Relaxed structures from a DFT study of interstitial H in amorphous In-Ga-Zn oxide (In:Ga:Zn = 1:3:2)

They can include metastable forms and reference structures, such as a clean host or a free molecule. Learned potentials proposed many of the starting structures, and made any amorphous part.

A periodic cell (Ga36HIn12O96Zn24, charge +1), relaxed in r2SCAN:
169
Lattice="12.808 0 0 0 12.808 0 0 0 12.808" pbc="T T T"
O 0.49 2.833 0.184
O 1.543 9.71 0.213
Ga 4.796 4.794 0.31
Ga 1.856 7.897 0.272
O 10.483 1.637 0.545
O 7.864 12.653 0.531
O 9.988 4.522 0.816
O 10.341 7.837 0.763
O 4.768 9.539 0.78
Ga 8.094 10.887 0.841
In 1.653 1.013 0.88
O 7.763 2.436 1.084
O 5.138 0.327 1.167
O 5.094 6.442 1.173
O 2.653 11.995 1.424
O 5.372 3.58 1.549
O 12.091 10.698 1.453
In 10.907 12.473 1.533
Ga 6.84 0.903 1.613
O 7.94 7.052 1.626
Ga 10.037 2.932 1.817
Zn 9.654 6.163 1.788
Ga 0.485 3.6 1.957
O 2.441 7.683 2.015
O 9.487 10.911 2.079
O 2.114 2.656 2.155
O 0.134 0.317 2.254
In 10.872 9.217 2.293
O 7.045 10.382 2.272
Zn 0.959 11.272 2.267
Ga 6.415 6.698 2.493
Ga 4.083 12.414 2.518
Ga 5.38 9.617 2.585
O 0.745 5.225 2.7
O 11.708 3.049 2.807
Zn 7.068 3.466 2.858
O 12.4 7.975 2.879
In 3.946 3.038 2.957
Zn 2.489 5.997 3.093
O 10.253 0.681 3.251
Ga 1.326 8.448 3.272
O 7.001 0.792 3.429
O 8.961 3.016 3.372
O 5.756 8.069 3.484
O 4.487 10.935 3.491
O 10.072 5.912 3.646
O 3.817 0.993 3.726
Ga 8.302 10.492 3.716
O 3.922 4.982 3.794
O 6.914 5.432 3.816
O 1.382 10.177 3.782
O 9.559 9.131 3.915
Ga 8.694 1.092 4.148
In 12.193 1.137 4.069
In 12.254 6.274 4.125
O 5.664 3.022 4.332
Zn 10.569 3.781 4.51
O 1.624 7.159 4.597
Ga 8.56 5.812 4.753
O 8.737 11.973 4.944
Zn 5.566 1.183 5
O 1.114 1.959 4.992
Ga 5.307 4.757 5.022
O 12.147 11.979 4.986
O 7.103 10.005 5.136
Ga 2.617 1.026 5.248
Ga 0.829 11.012 5.36
O 12.026 4.807 5.543
Zn 6.154 8.366 5.53
O 2.37 12.027 5.516
O 11.462 7.717 5.606
Ga 9.797 8.467 5.588
O 4.214 8.83 5.563
O 11.258 2.222 5.667
In 4.127 10.841 5.683
O 9.188 4.498 5.846
O 8.372 1.618 5.938
O 8.342 7.323 5.857
Zn 10.525 11.645 5.908
O 5.658 12.329 6.019
Zn 0.3 3.316 6.163
Ga 7.305 11.531 6.157
In 2.87 7.417 6.265
O 3.933 1.492 6.44
O 6.451 4.724 6.452
O 3.962 5.497 6.54
Zn 7.792 3.362 6.652
H 3.232 4.823 6.665
O 9.936 9.95 6.696
O 0.668 9.866 6.76
Ga 10.009 1.676 6.877
Ga 12.548 8.265 6.927
Zn 10.641 4.88 7.173
O 1.925 3.839 7.25
O 1.032 7.035 7.383
O 10.535 0.059 7.535
O 6.349 7.792 7.456
Ga 4.058 0.242 7.811
Ga 8.082 7.091 7.879
O 3.768 11.232 7.858
O 9.915 6.481 7.967
O 7.661 11.297 7.951
O 9.575 2.995 8.095
Zn 0.895 5.264 8.13
O 12.145 4.065 8.162
O 3.373 8.103 8.151
In 5.532 4.946 8.282
Ga 9.123 10.243 8.317
Ga 2.457 2.795 8.644
O 11.876 8.716 8.591
O 2.568 0.956 8.745
O 6.842 3.106 8.734
Ga 5.062 7.949 8.76
Zn 0.291 10.308 8.754
O 5.356 0.571 9.067
O 7.371 5.842 9.075
O 8.835 8.566 9.056
O 4.135 3.478 9.156
Ga 10.526 7.645 9.238
Zn 1.76 7.815 9.226
Ga 11.138 12.708 9.272
O 0.05 12.077 9.386
Ga 8.471 2.612 9.484
Ga 3.485 10.333 9.472
Zn 7.009 12.364 9.474
O 10.046 11.165 9.643
Ga 5.464 2.296 9.673
Ga 12.1 3.145 9.723
O 4.917 6.343 9.754
O 5.053 9.42 9.848
O 1.799 9.645 9.768
O 1.515 5.987 9.906
O 8.441 0.829 9.981
O 1.158 2.866 10.062
O 11.313 1.522 10.232
In 1.683 0.165 10.469
Zn 3.29 5.931 10.775
Ga 6.922 6.171 10.841
O 11.143 6.908 10.769
O 3.342 11.555 11.02
O 11.506 4.263 11.087
Zn 12.793 5.737 11.057
Zn 6.451 9.79 11.142
O 8.772 3.213 11.226
O 6.377 11.664 11.192
O 5.875 1.942 11.412
Ga 10.032 10.576 11.393
O 8.654 6.15 11.595
O 11.583 9.63 11.57
O 6.469 7.861 11.741
In 4.83 0.178 11.801
Zn 2.119 3.186 11.794
Ga 9.812 4.716 11.774
O 6.092 4.819 11.787
O 2.903 1.325 11.922
O 3.301 7.576 11.949
In 8.979 0.995 11.981
Zn 12.012 1.616 12.119
Ga 11.599 7.922 12.233
O 8.477 9.801 12.169
O 10.323 12.145 12.248
O 0.433 12.767 12.184
Zn 7.006 3.247 12.34
O 3.192 4.669 12.265
Zn 0.083 10.824 12.389
O 0.353 7.009 12.542
Zn 8.405 7.783 12.709
Ga 4.895 7.862 12.787
Zn 3.205 10.586 12.805

A periodic cell (Ga36HIn12O96Zn24, charge +1), relaxed in HSE06:
169
Lattice="12.808 0 0 0 12.808 0 0 0 12.808" pbc="T T T"
Ga 4.892 7.843 0.008
Zn 3.202 10.584 0.01
O 0.489 2.821 0.193
O 1.545 9.707 0.204
Ga 4.845 4.774 0.344
Ga 1.849 7.899 0.278
O 7.79 12.551 0.528
O 10.509 1.631 0.555
O 9.999 4.537 0.798
O 10.347 7.85 0.784
O 4.762 9.522 0.799
In 1.635 1.007 0.88
O 7.81 2.288 0.859
Ga 8.108 10.829 0.878
O 5.108 0.331 1.153
O 5.113 6.426 1.198
O 2.638 11.998 1.432
O 12.088 10.7 1.472
In 10.905 12.467 1.546
Ga 6.82 0.886 1.565
O 5.445 3.553 1.587
O 7.938 7.054 1.651
Ga 10.07 2.952 1.784
Zn 9.653 6.162 1.792
Ga 0.494 3.59 1.96
O 2.421 7.68 2.018
O 2.133 2.655 2.137
O 9.498 10.896 2.102
O 0.126 0.321 2.258
In 10.885 9.216 2.307
O 7.065 10.315 2.304
Zn 0.952 11.28 2.284
Ga 6.42 6.698 2.525
Ga 4.072 12.415 2.512
Ga 5.375 9.608 2.599
O 0.736 5.213 2.709
O 11.708 3.053 2.804
Zn 7.039 3.459 2.94
O 12.394 7.971 2.907
In 3.956 3.032 2.95
Zn 2.477 5.99 3.096
O 10.253 0.674 3.255
O 8.928 3.011 3.281
Ga 1.321 8.44 3.281
O 6.988 0.881 3.38
O 5.732 8.061 3.5
O 4.494 10.944 3.483
O 3.805 0.994 3.716
O 10.072 5.893 3.65
Ga 8.313 10.46 3.738
O 3.926 4.97 3.764
O 1.364 10.168 3.785
O 6.91 5.439 3.85
O 9.591 9.128 3.932
Ga 8.684 1.088 4.117
In 12.185 1.134 4.068
In 12.251 6.27 4.129
O 5.619 3.024 4.376
Zn 10.566 3.784 4.491
O 1.631 7.157 4.599
Ga 8.565 5.816 4.763
O 8.714 11.973 4.924
Zn 5.54 1.177 5.009
O 1.104 1.95 4.979
O 12.147 11.986 4.986
Ga 5.261 4.754 5.056
Ga 2.601 1.014 5.23
O 7.138 9.977 5.168
Ga 0.818 11.008 5.357
O 12.027 4.807 5.534
Zn 6.127 8.379 5.545
O 2.36 12.018 5.5
O 11.256 2.226 5.646
O 11.468 7.703 5.625
Ga 9.813 8.467 5.605
O 4.193 8.857 5.566
In 4.114 10.857 5.679
O 9.188 4.485 5.83
O 8.382 1.63 5.897
O 8.375 7.315 5.875
Zn 10.516 11.656 5.896
O 5.664 12.301 5.977
Zn 0.31 3.323 6.151
Ga 7.307 11.52 6.157
In 2.872 7.423 6.253
O 3.906 1.454 6.43
O 6.425 4.706 6.473
O 3.941 5.501 6.494
H 3.22 4.831 6.646
Zn 7.802 3.367 6.676
O 9.951 9.961 6.696
Ga 10.007 1.677 6.848
O 0.657 9.868 6.753
Ga 12.56 8.262 6.931
O 1.926 3.839 7.248
Zn 10.646 4.889 7.16
O 1.045 7.036 7.376
O 10.54 0.072 7.527
O 6.35 7.784 7.455
Ga 4.024 0.243 7.822
Ga 8.088 7.11 7.885
O 3.75 11.24 7.856
O 7.69 11.322 7.946
O 9.909 6.471 7.987
O 9.554 2.971 8.072
Zn 0.908 5.266 8.138
O 3.385 8.088 8.127
O 12.146 4.078 8.163
In 5.563 4.948 8.308
Ga 9.146 10.267 8.316
O 11.882 8.713 8.586
Ga 2.462 2.814 8.652
Zn 0.307 10.305 8.746
O 2.574 0.977 8.786
O 6.867 3.121 8.754
Ga 5.06 7.933 8.755
O 5.388 0.585 8.987
O 8.854 8.585 9.033
O 4.154 3.478 9.112
O 7.365 5.885 9.097
Ga 10.53 7.652 9.231
Zn 1.787 7.809 9.21
Ga 11.165 12.723 9.256
O 0.068 12.079 9.374
Ga 8.499 2.602 9.496
Ga 3.495 10.337 9.47
Zn 7.019 12.384 9.476
Ga 5.466 2.286 9.624
Ga 12.128 3.172 9.728
O 4.899 6.333 9.741
O 1.817 9.64 9.749
O 10.057 11.192 9.65
O 5.047 9.408 9.831
O 1.53 5.996 9.915
O 8.422 0.852 10.07
O 1.183 2.93 10.066
O 11.364 1.536 10.201
In 1.685 0.142 10.481
Zn 3.298 5.909 10.807
O 11.142 6.934 10.769
Ga 6.945 6.196 10.865
O 3.337 11.555 11.02
O 11.522 4.293 11.078
Zn 12.798 5.774 11.058
Zn 6.427 9.796 11.143
O 8.793 3.276 11.188
O 6.316 11.668 11.151
O 5.793 1.962 11.378
Ga 10.018 10.61 11.404
O 8.671 6.183 11.607
O 11.555 9.649 11.589
In 4.814 0.186 11.799
Zn 2.133 3.172 11.818
Ga 9.829 4.744 11.758
O 6.111 4.852 11.807
O 6.453 7.867 11.758
O 2.879 1.301 11.932
O 3.302 7.551 11.981
In 8.913 1.008 12.084
Zn 12.004 1.597 12.106
Zn 7.011 3.246 12.235
Ga 11.581 7.939 12.237
O 8.477 9.797 12.173
O 0.428 12.756 12.18
O 3.249 4.631 12.293
O 10.286 12.159 12.287
Zn 0.074 10.815 12.407
O 0.336 7.034 12.549
Zn 8.404 7.792 12.735

A periodic cell (Ga36In12O96Zn24), relaxed in r2SCAN:
168
Lattice="12.808 0 0 0 12.808 0 0 0 12.808" pbc="T T T"
O 0.494 2.815 0.194
O 1.546 9.716 0.213
Ga 1.851 7.901 0.279
Ga 4.844 4.751 0.359
O 10.52 1.624 0.545
O 7.828 12.569 0.565
O 9.954 4.542 0.794
O 10.337 7.825 0.765
O 4.76 9.521 0.793
In 1.651 1.005 0.884
O 7.865 2.304 0.853
Ga 8.088 10.825 0.871
O 5.123 0.343 1.142
O 5.105 6.418 1.191
O 12.087 10.68 1.443
O 2.656 11.989 1.425
In 10.901 12.454 1.52
Ga 6.828 0.926 1.563
O 5.463 3.528 1.6
O 7.931 7.076 1.635
Ga 10.01 2.94 1.765
Zn 9.631 6.162 1.804
Ga 0.482 3.588 1.959
O 2.435 7.689 2.02
O 2.133 2.663 2.141
O 9.492 10.873 2.094
O 0.13 0.295 2.245
Zn 0.963 11.248 2.246
In 10.875 9.198 2.298
O 7.047 10.312 2.3
Ga 6.416 6.692 2.517
Ga 4.093 12.425 2.507
Ga 5.358 9.597 2.604
O 0.734 5.218 2.69
O 11.68 3.052 2.792
O 12.406 7.969 2.887
In 3.947 3.056 2.989
Zn 7.012 3.481 3.022
Zn 2.477 5.994 3.093
O 10.238 0.666 3.236
O 8.909 3.007 3.3
Ga 1.333 8.441 3.296
O 6.967 0.906 3.389
O 5.727 8.05 3.503
O 4.493 10.948 3.485
O 3.818 0.991 3.728
O 3.942 5.014 3.735
O 10.07 5.904 3.654
Ga 8.3 10.438 3.735
O 6.925 5.437 3.828
O 1.37 10.176 3.782
O 9.58 9.104 3.938
In 12.179 1.113 4.046
Ga 8.675 1.077 4.115
In 12.261 6.268 4.13
O 5.584 3.063 4.43
Zn 10.589 3.781 4.47
O 1.619 7.151 4.609
Ga 8.553 5.785 4.779
O 1.115 1.944 4.913
O 8.711 11.957 4.916
Zn 5.534 1.214 5.043
O 12.123 11.963 4.974
Ga 5.23 4.842 5.124
Ga 2.605 1.017 5.238
O 7.105 9.972 5.157
Ga 0.809 11.002 5.359
O 12.046 4.794 5.538
O 4.175 8.86 5.539
O 2.344 12.023 5.519
O 11.477 7.694 5.629
Zn 6.096 8.358 5.554
Ga 9.807 8.435 5.613
O 11.285 2.212 5.65
In 4.109 10.857 5.684
O 9.243 4.457 5.817
O 8.396 1.598 5.903
O 8.349 7.301 5.87
Zn 10.504 11.624 5.9
O 5.663 12.328 5.994
Zn 0.306 3.283 6.115
Ga 7.295 11.513 6.151
In 2.938 7.346 6.267
O 6.56 4.69 6.435
O 3.904 1.456 6.453
O 4.249 5.737 6.48
Zn 7.835 3.333 6.678
O 9.923 9.937 6.703
Ga 10.028 1.656 6.847
O 0.632 9.878 6.771
Ga 12.587 8.24 6.933
Zn 10.654 4.899 7.155
O 1.81 3.722 7.265
O 1.081 7.024 7.387
O 10.54 0.043 7.525
O 6.389 7.911 7.491
Ga 4.035 0.234 7.84
Ga 8.071 7.103 7.879
O 3.765 11.227 7.862
O 7.667 11.317 7.948
O 9.898 6.487 7.963
O 9.568 2.956 8.066
Zn 0.943 5.238 8.096
In 5.472 4.993 8.173
O 3.381 8.187 8.153
O 12.093 4.188 8.254
Ga 9.111 10.24 8.323
O 11.892 8.676 8.596
Ga 2.443 2.779 8.654
O 6.858 3.099 8.735
O 2.561 0.94 8.78
Ga 5.064 7.961 8.764
Zn 0.262 10.289 8.771
O 7.332 5.853 9.04
O 5.355 0.585 9.065
O 4.122 3.493 9.12
O 8.847 8.572 9.082
Ga 10.523 7.631 9.24
Zn 1.787 7.797 9.224
Ga 11.126 12.715 9.275
O 0.031 12.061 9.398
Ga 8.484 2.595 9.477
Ga 3.464 10.294 9.455
Zn 7.013 12.383 9.476
Ga 5.459 2.328 9.646
O 10.039 11.168 9.643
Ga 12.11 3.177 9.743
O 4.915 6.349 9.753
O 1.771 9.631 9.788
O 1.553 5.969 9.907
O 5.036 9.416 9.881
O 8.447 0.826 10.03
O 1.16 2.867 10.093
O 11.332 1.536 10.21
In 1.669 0.14 10.483
Zn 3.315 5.898 10.804
Ga 6.884 6.179 10.802
O 11.134 6.882 10.773
Zn 0.006 5.741 11.034
O 3.333 11.542 11.013
O 11.537 4.262 11.147
O 8.803 3.265 11.172
Zn 6.436 9.798 11.159
O 6.365 11.674 11.178
O 5.83 1.978 11.397
Ga 10.01 10.577 11.394
O 8.633 6.171 11.555
O 11.561 9.62 11.563
Ga 9.822 4.759 11.743
O 6.453 7.86 11.746
In 4.818 0.191 11.768
Zn 2.129 3.179 11.811
O 6.095 4.84 11.802
O 2.891 1.309 11.926
O 3.297 7.553 11.968
In 8.924 1.004 12.055
Zn 12.011 1.617 12.098
Ga 11.587 7.91 12.23
O 8.465 9.781 12.17
O 0.42 12.751 12.191
Zn 7.043 3.275 12.251
O 3.24 4.63 12.303
O 10.296 12.141 12.254
Zn 0.073 10.806 12.377
O 0.353 7.019 12.529
Zn 8.386 7.763 12.698
Ga 4.892 7.838 12.803
Zn 3.214 10.585 12.796

A periodic cell (Ga36In12O96Zn24), relaxed in HSE06:
168
Lattice="12.808 0 0 0 12.808 0 0 0 12.808" pbc="T T T"
Ga 4.896 7.833 0.005
O 0.489 2.806 0.206
O 1.548 9.714 0.21
Ga 1.847 7.902 0.283
Ga 4.852 4.757 0.361
O 10.51 1.619 0.555
O 7.808 12.539 0.566
O 7.829 2.269 0.809
O 9.955 4.538 0.801
O 10.342 7.833 0.777
O 4.765 9.515 0.796
In 1.635 1 0.887
Ga 8.104 10.81 0.887
O 5.116 0.331 1.134
O 5.119 6.418 1.197
O 2.645 11.995 1.427
O 12.082 10.678 1.459
In 10.899 12.447 1.535
Ga 6.82 0.906 1.556
O 5.454 3.532 1.6
O 7.932 7.074 1.642
Ga 10.038 2.945 1.77
Zn 9.631 6.16 1.811
Ga 0.487 3.578 1.968
O 2.41 7.68 2.024
O 2.135 2.654 2.135
O 9.501 10.866 2.103
O 0.119 0.296 2.244
In 10.882 9.195 2.304
O 7.065 10.292 2.311
Zn 0.96 11.252 2.253
Ga 6.423 6.694 2.527
Ga 4.085 12.422 2.499
Ga 5.367 9.6 2.603
O 0.72 5.206 2.706
O 11.687 3.044 2.796
O 12.392 7.962 2.915
In 3.947 3.051 2.975
Zn 7.005 3.475 3.03
Zn 2.462 5.987 3.107
O 10.242 0.656 3.244
O 8.909 2.995 3.276
Ga 1.321 8.43 3.303
O 6.973 0.916 3.376
O 5.724 8.053 3.5
O 4.498 10.951 3.472
O 3.809 0.989 3.711
O 3.921 4.988 3.741
O 10.067 5.889 3.662
Ga 8.311 10.428 3.745
O 6.929 5.438 3.836
O 1.351 10.164 3.778
O 9.603 9.112 3.947
In 12.174 1.106 4.048
Ga 8.676 1.079 4.108
In 12.251 6.261 4.137
O 5.568 3.054 4.418
Zn 10.58 3.774 4.483
O 1.625 7.154 4.616
Ga 8.554 5.781 4.789
O 1.11 1.928 4.903
O 8.709 11.953 4.913
Zn 5.522 1.203 5.031
O 12.13 11.968 4.976
Ga 5.211 4.823 5.124
Ga 2.598 1.003 5.216
O 7.131 9.96 5.168
Ga 0.807 10.999 5.351
O 12.041 4.79 5.535
O 4.171 8.882 5.54
O 2.345 12.011 5.497
O 11.288 2.207 5.644
O 11.476 7.681 5.643
Zn 6.086 8.372 5.559
Ga 9.816 8.436 5.619
In 4.11 10.869 5.678
O 9.231 4.452 5.829
O 8.412 1.601 5.893
O 8.369 7.295 5.878
Zn 10.506 11.628 5.897
O 5.671 12.306 5.963
Zn 0.319 3.284 6.095
Ga 7.302 11.507 6.149
In 2.948 7.358 6.259
O 3.888 1.428 6.434
O 6.522 4.649 6.441
O 4.252 5.757 6.464
Zn 7.835 3.328 6.713
O 9.937 9.94 6.703
Ga 10.034 1.656 6.841
O 0.622 9.881 6.758
Ga 12.597 8.238 6.929
Zn 10.649 4.901 7.165
O 1.797 3.717 7.273
O 1.095 7.03 7.372
O 10.556 0.051 7.525
O 6.39 7.91 7.491
Ga 4.015 0.241 7.842
Ga 8.074 7.119 7.889
O 3.753 11.239 7.855
O 7.689 11.329 7.942
O 9.887 6.486 7.98
O 9.579 2.933 8.075
Zn 0.942 5.246 8.098
O 3.391 8.196 8.133
In 5.46 5.016 8.164
O 12.089 4.212 8.274
Ga 9.133 10.259 8.321
O 11.903 8.674 8.588
Ga 2.443 2.793 8.664
O 6.893 3.103 8.742
O 2.573 0.958 8.813
Ga 5.064 7.959 8.76
Zn 0.282 10.293 8.754
O 5.383 0.601 8.995
O 7.308 5.882 9.045
O 4.141 3.492 9.072
O 8.864 8.591 9.068
Ga 10.53 7.642 9.231
Zn 1.8 7.805 9.201
Ga 11.158 12.725 9.265
Ga 3.473 10.301 9.445
O 0.056 12.068 9.389
Ga 8.505 2.583 9.492
Zn 7.013 12.395 9.471
Ga 5.471 2.326 9.598
O 10.055 11.185 9.649
O 4.888 6.349 9.732
Ga 12.123 3.196 9.755
O 1.788 9.638 9.771
O 1.548 5.99 9.908
O 5.038 9.418 9.866
O 8.44 0.831 10.072
O 1.173 2.911 10.097
O 11.365 1.541 10.201
In 1.68 0.125 10.494
Zn 3.305 5.903 10.813
Ga 6.899 6.18 10.814
O 11.133 6.912 10.769
Zn 12.803 5.77 11.032
O 3.338 11.549 11.012
O 11.533 4.281 11.149
O 8.803 3.273 11.175
Zn 6.424 9.807 11.154
O 6.332 11.684 11.16
O 5.78 1.982 11.357
Ga 10.007 10.593 11.398
O 8.642 6.171 11.561
O 11.546 9.632 11.58
O 6.446 7.859 11.744
In 4.81 0.201 11.773
Zn 2.132 3.169 11.83
Ga 9.819 4.75 11.754
O 6.102 4.852 11.811
O 2.875 1.294 11.941
O 3.3 7.547 11.99
In 8.909 0.991 12.087
Zn 12.003 1.603 12.105
Zn 7.02 3.252 12.208
Ga 11.576 7.922 12.233
O 8.466 9.788 12.173
O 0.421 12.746 12.187
O 3.254 4.623 12.303
O 10.284 12.141 12.283
Zn 0.066 10.801 12.393
O 0.342 7.038 12.535
Zn 8.385 7.762 12.705
Zn 3.211 10.583 12.8

A periodic cell (Ga36HIn12O96Zn24, charge +1), relaxed in r2SCAN:
169
Lattice="12.808 0 0 0 12.808 0 0 0 12.808" pbc="T T T"
Ga 4.85 7.803 0.045
Zn 3.229 10.552 0.009
O 0.515 2.84 0.23
O 1.533 9.741 0.235
Ga 1.807 7.915 0.293
Ga 4.861 4.681 0.397
O 7.581 12.489 0.382
O 10.567 1.565 0.482
O 7.937 2.208 0.781
O 9.948 4.474 0.771
O 10.331 7.846 0.784
O 4.787 9.515 0.795
In 1.604 1.01 0.899
Ga 8.239 10.868 0.893
O 5.054 0.397 1.134
O 5.081 6.366 1.219
O 12.097 10.642 1.449
O 2.662 12.012 1.425
Ga 6.782 0.941 1.501
In 10.968 12.435 1.481
O 5.488 3.471 1.672
Zn 9.675 6.121 1.717
O 7.947 7.019 1.696
Ga 10.033 2.874 1.75
Ga 0.528 3.599 1.996
O 2.446 7.699 2.017
O 2.171 2.659 2.166
O 9.54 10.927 2.189
Zn 0.994 11.2 2.208
O 0.137 0.265 2.261
In 10.891 9.187 2.347
O 7.121 10.347 2.31
Ga 6.392 6.681 2.524
Ga 4.078 12.463 2.533
Ga 5.43 9.645 2.588
O 0.798 5.224 2.729
O 11.708 3.047 2.778
O 12.45 8.003 2.949
O 10.219 0.736 3.144
In 3.959 3.082 3.086
Zn 7.006 3.421 3.086
Zn 2.543 6.019 3.106
O 6.964 1.017 3.323
O 8.927 3.056 3.283
Ga 1.391 8.457 3.327
O 5.741 8.078 3.484
O 4.53 10.978 3.481
O 10.161 5.896 3.561
O 3.863 1.024 3.788
O 4.01 5.049 3.782
O 6.907 5.424 3.844
O 1.423 10.196 3.788
Ga 8.346 10.46 3.763
In 12.158 1.102 4.037
O 9.664 9.169 4.04
Ga 8.672 1.106 4.079
In 12.313 6.288 4.127
Zn 10.621 3.807 4.435
O 5.645 3.129 4.628
Ga 8.621 5.815 4.596
O 1.69 7.168 4.636
O 1.113 1.933 4.89
O 8.727 12.014 4.931
O 12.111 11.953 4.957
Zn 5.529 1.269 5.17
Ga 5.336 4.943 5.167
O 7.14 10.003 5.171
Ga 2.597 1.014 5.259
Ga 0.808 11.006 5.353
O 12.079 4.826 5.538
Zn 6.159 8.378 5.529
O 2.35 12.022 5.533
O 11.275 2.25 5.617
O 4.238 8.868 5.582
O 8.269 7.294 5.68
O 11.417 7.592 5.72
Ga 9.771 8.418 5.711
In 4.138 10.875 5.673
O 8.37 1.689 5.847
O 9.298 4.584 5.782
Zn 10.509 11.605 5.912
Zn 0.315 3.291 6.042
O 5.688 12.35 6.005
Ga 7.317 11.538 6.162
In 2.996 7.37 6.312
O 3.862 1.455 6.516
O 4.277 5.69 6.542
Zn 7.89 3.445 6.622
O 6.76 5.013 6.584
Ga 9.998 1.709 6.805
O 0.585 9.874 6.754
O 9.889 9.936 6.789
Ga 12.593 8.216 6.942
Zn 10.698 5.169 7.069
O 1.705 3.704 7.303
O 1.145 7.054 7.393
O 10.562 0.107 7.459
Ga 7.805 6.577 7.516
O 6.429 7.857 7.491
Ga 3.927 0.226 7.896
O 9.67 6.725 7.906
O 3.755 11.218 7.852
O 9.469 2.981 8.03
O 7.66 11.334 7.968
Zn 0.933 5.275 8.111
O 3.429 8.268 8.215
O 11.967 4.466 8.344
In 5.394 4.91 8.267
Ga 9.172 10.372 8.417
O 11.891 8.608 8.609
Ga 2.352 2.771 8.693
O 6.727 3.046 8.692
O 2.469 0.937 8.829
Ga 5.127 7.939 8.789
Zn 0.225 10.241 8.78
O 7.288 5.727 9.108
Ga 11.214 -0.001 9.19
O 5.231 0.543 9.164
O 4.037 3.462 9.174
Ga 10.406 7.712 9.293
Zn 1.794 7.807 9.257
O 0.063 12.051 9.32
Ga 8.392 2.631 9.447
Ga 3.489 10.205 9.395
Zn 6.948 12.447 9.384
Ga 5.382 2.302 9.699
Ga 12.048 3.284 9.701
O 9.155 9.053 9.732
O 10.05 11.444 9.663
O 4.875 6.345 9.771
O 1.77 9.649 9.8
O 1.555 5.993 9.927
O 5.146 9.453 9.85
O 8.283 0.885 10.065
O 11.335 1.602 10.148
O 1.087 2.985 10.094
In 1.626 0.025 10.509
O 11.087 6.843 10.757
Zn 3.295 5.905 10.859
Ga 6.889 6.132 10.854
Zn 12.789 5.757 11.018
O 3.341 11.515 11.033
O 8.792 3.301 11.115
O 11.545 4.239 11.216
Zn 6.525 9.673 11.165
Ga 9.891 10.399 11.213
O 6.296 11.66 11.177
O 5.754 1.975 11.452
O 11.53 9.608 11.522
O 8.621 6.174 11.611
Ga 9.819 4.764 11.731
In 4.638 0.263 11.796
Zn 2.084 3.222 11.803
O 6.095 4.778 11.832
O 6.4 7.766 11.788
O 2.771 1.32 11.9
H 6.878 11.984 11.923
In 8.971 0.935 12.026
Zn 12.039 1.765 12.032
O 3.264 7.574 11.989
Zn 7.093 3.236 12.231
Ga 11.54 7.904 12.203
O 8.325 9.738 12.224
O 0.324 12.745 12.192
O 3.256 4.611 12.335
Zn 0.013 10.773 12.368
O 10.019 11.891 12.381
O 0.316 7.035 12.528
Zn 8.336 7.757 12.764
